Relaxed structures: AuSn with Co on 3 of 10 Au sites and Bi on 1 of 10 Sn sites

The cell and atoms relaxed within their starting symmetry. The learned potential PET-MAD chose the sites of any additives.

The crystal (Au7BiCo3Sn9), relaxed in r2SCAN:
20
Lattice="6.876 -0.0268 -0.0494 -0.0285 7.3142 0.0308 -0.391 -3.6208 8.3774" pbc="T T T"
Au 6.852 0.076 -0.041
Au 3.434 3.688 0.063
Sn 2.512 1.09 0.656
Sn 5.719 2.357 1.077
Co 4.696 -0.026 1.639
Au 1.259 3.681 1.734
Sn 3.866 4.94 2.54
Sn -0.048 6.051 2.521
Au 2.524 0.03 3.212
Co 6.022 3.672 3.326
Sn 5.014 1.262 3.867
Sn 1.342 2.583 4.315
Au 0.369 0.04 4.982
Au 3.908 3.473 5.002
Sn 6.387 4.71 5.713
Bi 2.805 -1.343 5.864
Co 1.733 3.646 6.702
Au 5.287 -0.014 6.839
Sn 0.734 1.412 7.521
Sn 3.964 2.601 7.667
